Relaxed structures: GaS on WSeS

In the stack, the two sheets are strained by up to about 3% to share a cell.

The stack (Ga14S23Se9W9), relaxed in r2SCAN+rVV10:
55
Lattice="9.5859 0 0 -4.793 8.3017 0 0 0 25.2352" pbc="T T F"
Se 0.002 1.846 6.98
Se 3.196 1.843 6.985
Se 6.39 1.847 6.983
Se -1.596 4.614 6.985
Se 1.598 4.613 6.985
Se 4.792 4.612 6.986
Se -3.194 7.376 6.982
Se -0.002 7.379 6.985
Se 3.192 7.378 6.981
W 6.387 0.003 8.699
W -1.595 2.768 8.698
W 1.6 2.767 8.7
W 4.792 2.768 8.703
W 0.001 5.535 8.703
W 3.194 5.535 8.702
W 6.39 5.531 8.703
W -1.6 8.3 8.702
W 4.792 8.3 8.692
S 0.004 1.839 10.233
S 6.395 1.85 10.244
S -1.593 4.611 10.249
S 1.598 4.611 10.25
S -3.202 7.375 10.241
S 3.191 7.385 10.237
S 3.195 1.84 10.25
S 4.79 4.613 10.252
S -0.001 7.381 10.25
S 5.786 0.955 13.661
S -0.382 2.15 13.674
S 3.051 3.335 13.66
S 6.472 4.521 13.657
S 0.31 5.705 13.655
S 3.737 6.885 13.67
S -2.426 8.081 13.661
Ga 0.309 0.17 14.715
Ga 3.733 1.353 14.716
Ga 7.148 2.545 14.717
Ga 0.998 3.733 14.712
Ga 4.422 4.911 14.717
Ga -1.741 6.1 14.714
Ga 1.678 7.285 14.719
Ga 0.306 0.17 17.156
Ga 3.734 1.35 17.158
Ga 7.153 2.545 17.159
Ga 0.999 3.73 17.152
Ga 4.421 4.912 17.158
Ga -1.741 6.099 17.159
Ga 1.682 7.288 17.164
S 5.788 0.962 18.216
S -0.374 2.149 18.212
S 3.05 3.33 18.213
S 6.473 4.52 18.218
S 0.312 5.704 18.216
S 3.735 6.888 18.216
S -2.43 8.075 18.214
